Relaxed structures: Fm-3m CoSi2(110) on Fm-3m HoAs(100)

5 cells of CoSi2(110) on 6 of HoAs(100), with [1-11] along [01-3]; the film is strained by +3.0% and −2.9% in the plane and −0.2% along its normal. The learned potential PET-MAD placed the film on the substrate, for up to three pairs of terminations. DFT then relaxed up to 6 Å on each side of the interface, with the rest of the substrate held and the rest of the film rigid, and the same atoms of each slab alone.

The interface (24 As, 35 Co, 24 Ho and 70 Si atoms), relaxed in r2SCAN+rVV10:
153
Lattice="4.0753 8.1507 0 -8.1507 8.1507 0 0 0 35.84" pbc="T T F"
As -0.001 0.005 6.738
As -4.076 4.081 6.738
As -0.001 4.081 6.738
As -4.076 8.156 6.738
As -0.001 8.156 6.738
As -4.076 12.231 6.738
Ho -2.04 2.044 6.882
Ho -6.116 6.12 6.882
Ho -2.04 6.12 6.882
Ho 2.035 6.12 6.882
Ho -6.116 10.195 6.882
Ho -2.04 10.195 6.882
Ho -0.001 0.004 9.684
As -2.04 2.041 9.714
Ho -4.076 4.079 9.684
Ho -0.001 4.079 9.684
As -6.115 6.117 9.714
As -2.04 6.117 9.714
As 2.035 6.117 9.714
Ho -4.076 8.155 9.684
Ho -0.001 8.155 9.684
As -6.115 10.192 9.714
As -2.04 10.192 9.714
Ho -4.076 12.23 9.684
As 4.065 8.131 12.546
As -4.067 8.177 12.546
As -0.001 8.154 12.515
As -4.057 4.096 12.553
As -0.02 4.062 12.553
Ho -2.036 6.128 12.57
Ho 2.021 6.1 12.58
Ho -6.115 10.197 12.593
Ho -2.023 10.209 12.58
Ho 2.033 10.181 12.569
As -4.076 12.23 12.608
Ho -2.038 14.262 12.593
Ho 4.034 8.121 15.35
Ho -0.001 8.153 15.337
Ho -4.056 4.101 15.377
Ho -0.021 4.056 15.377
Ho -4.035 8.187 15.35
As 1.959 6.037 15.501
As -6.035 6.17 15.51
As -1.982 6.162 15.508
As -6.193 10.138 15.508
As 1.98 10.146 15.509
As -1.96 10.27 15.501
Ho -4.076 12.229 15.54
Co 0.892 2.465 17.73
Co -4.966 5.689 17.73
Co -1.633 7.271 17.716
Co 1.634 9.034 17.716
Si -1.337 2.86 17.884
Si 1.894 4.504 17.911
Si -2.736 5.294 17.883
Si 0.668 6.96 17.888
Si -0.668 9.345 17.889
Si -4.962 10.144 17.932
Si -1.894 11.801 17.911
Si -3.188 14.309 17.932
Si -0.195 0.421 18.073
Si -3.88 7.734 18.073
Co -4.076 12.227 18.12
Si 0.252 3.641 19.712
Co -2.037 4.077 19.654
Si -4.327 4.513 19.712
Co 1.207 5.745 19.67
Si -1.055 6.156 19.685
Si -5.52 6.855 19.726
Si 2.205 7.818 19.726
Si -2.204 8.487 19.726
Si -6.705 9.45 19.726
Si 1.056 10.149 19.686
Co -1.206 10.56 19.67
Co -4.477 8.914 19.839
Co -3.672 15.541 19.838
Si -3.461 10.948 19.852
Si -4.689 13.508 19.853
Co 0.815 2.48 21.602
Si -1.447 2.894 21.594
Si 1.807 4.534 21.609
Si -2.627 5.26 21.594
Co -4.889 5.674 21.602
Si 0.625 6.91 21.608
Co -1.625 7.321 21.597
Co 1.626 8.983 21.597
Si -0.624 9.395 21.608
Si -1.807 11.771 21.609
Co -4.075 12.228 21.643
Si -0.198 0.435 21.665
Si -3.876 7.719 21.666
Si -5.095 10.175 21.651
Si -3.055 14.281 21.65
Si 0.216 3.644 23.493
Co -2.036 4.077 23.493
Si -4.291 4.51 23.492
Co 1.224 5.707 23.493
Si -1.03 6.14 23.492
Si -5.489 6.904 23.493
Si 2.23 7.77 23.492
Si -2.229 8.534 23.493
Co -4.482 8.968 23.493
Si -6.736 9.4 23.492
Si 1.031 10.164 23.493
Co -1.221 10.598 23.493
Si -3.476 11.03 23.492
Si -4.674 13.425 23.493
Co -3.667 15.488 23.493
Si -0.191 0.381 25.345
Si -1.441 2.882 25.345
Si 1.819 4.512 25.345
Si -2.637 5.272 25.345
Si 0.624 6.902 25.345
Si -3.886 7.773 25.345
Si -0.626 9.403 25.345
Si -5.082 10.162 25.345
Si -1.822 11.792 25.345
Si -3.071 14.293 25.345
Co 0.812 2.445 25.372
Co -4.893 5.706 25.372
Co -1.633 7.336 25.372
Co 1.628 8.966 25.372
Co -4.078 12.226 25.372
Si 0.22 3.636 27.235
Co -2.039 4.077 27.227
Si -4.297 4.521 27.235
Co 1.221 5.707 27.227
Si -1.037 6.151 27.235
Si -5.485 6.896 27.235
Si 2.224 7.781 27.235
Si -2.225 8.526 27.235
Co -4.484 8.967 27.227
Si -6.742 9.411 27.235
Si 1.036 10.156 27.235
Co -1.224 10.597 27.227
Si -3.482 11.041 27.235
Si -4.67 13.416 27.235
Co -3.669 15.488 27.227
Si -0.223 0.439 29.017
Si -1.413 2.823 29.013
Si 1.847 4.453 29.013
Si -2.668 5.329 29.017
Si 0.592 6.959 29.017
Si -3.858 7.713 29.013
Si -0.598 9.343 29.013
Si -5.114 10.22 29.017
Si -1.853 11.85 29.017
Si -3.043 14.234 29.013
Co 0.811 2.445 29.089
Co -4.894 5.705 29.089
Co -1.634 7.335 29.089
Co 1.626 8.965 29.089
Co -4.079 12.226 29.089

The strained slab of Fm-3m CoSi2(110) alone (35 Co and 70 Si atoms), relaxed in r2SCAN+rVV10:
105
Lattice="4.0753 8.1507 0 -8.1507 8.1507 0 0 0 25.6" pbc="T T F"
Co -4.891 5.705 7.149
Si -0.103 0.205 7.199
Co 0.656 2.366 7.171
Si -1.527 3.06 7.199
Si -2.623 5.277 7.22
Co -1.615 7.359 7.159
Co 1.792 9.049 7.172
Si -0.513 9.346 7.248
Co -4.083 12.207 7.158
Si -3.08 14.291 7.221
Si 1.808 4.375 7.26
Si 0.643 7.039 7.26
Si -3.857 7.726 7.273
Si -5.194 10.227 7.252
Si -1.841 11.829 7.269
Si 0.183 3.636 9.046
Si -4.288 4.537 9.037
Co 1.224 5.708 9.015
Si -1.04 6.163 9.031
Si -5.49 6.877 9.036
Si 2.266 7.779 9.047
Si -2.224 8.549 9.029
Co -4.505 8.967 9.032
Si -6.78 9.381 9.049
Co -1.197 10.597 9.038
Si -3.477 11.017 9.03
Si -4.662 13.401 9.031
Co -2.05 4.115 9.139
Si 1.076 10.185 9.05
Co -3.653 15.451 9.138
Si -0.189 0.39 10.948
Co 0.815 2.451 10.919
Si -1.438 2.874 10.947
Si 1.82 4.512 10.911
Co -4.889 5.708 10.93
Si 0.628 6.903 10.912
Co -1.621 7.361 10.917
Si -3.883 7.772 10.919
Co 1.634 8.963 10.92
Si -0.615 9.41 10.924
Si -5.087 10.154 10.922
Si -1.819 11.794 10.921
Co -4.081 12.204 10.918
Si -2.642 5.314 10.958
Si -3.061 14.252 10.958
Si 0.217 3.644 12.803
Co -2.035 4.077 12.803
Si -4.29 4.51 12.802
Co 1.225 5.707 12.803
Si -1.029 6.14 12.802
Si -5.488 6.904 12.803
Si 2.231 7.77 12.802
Si -2.228 8.534 12.803
Co -4.481 8.968 12.803
Si -6.735 9.4 12.802
Si 1.032 10.164 12.803
Co -1.22 10.598 12.803
Si -3.475 11.03 12.802
Si -4.673 13.425 12.803
Co -3.666 15.488 12.803
Si -0.19 0.381 14.655
Co 0.813 2.445 14.682
Si -1.44 2.882 14.655
Si 1.82 4.512 14.655
Si -2.636 5.272 14.655
Co -4.892 5.706 14.682
Si 0.625 6.902 14.655
Co -1.632 7.336 14.682
Si -3.885 7.773 14.655
Co 1.629 8.966 14.682
Si -0.625 9.403 14.655
Si -5.081 10.162 14.655
Si -1.821 11.792 14.655
Co -4.077 12.226 14.682
Si -3.07 14.293 14.655
Si 0.221 3.636 16.545
Co -2.038 4.077 16.537
Si -4.296 4.521 16.545
Co 1.222 5.707 16.537
Si -1.036 6.151 16.545
Si -5.484 6.896 16.545
Si 2.225 7.781 16.545
Si -2.224 8.526 16.545
Co -4.483 8.967 16.537
Si -6.741 9.411 16.545
Si 1.036 10.156 16.545
Co -1.223 10.597 16.537
Si -3.481 11.041 16.545
Si -4.669 13.416 16.545
Co -3.668 15.488 16.537
Si -0.222 0.439 18.327
Si -1.412 2.823 18.323
Si 1.848 4.453 18.323
Si -2.667 5.329 18.327
Si 0.593 6.959 18.327
Si -3.857 7.713 18.323
Si -0.597 9.344 18.323
Si -5.113 10.22 18.327
Si -1.852 11.85 18.327
Si -3.042 14.234 18.323
Co 0.812 2.445 18.399
Co -4.893 5.705 18.399
Co -1.633 7.335 18.399
Co 1.627 8.966 18.399
Co -4.078 12.226 18.399
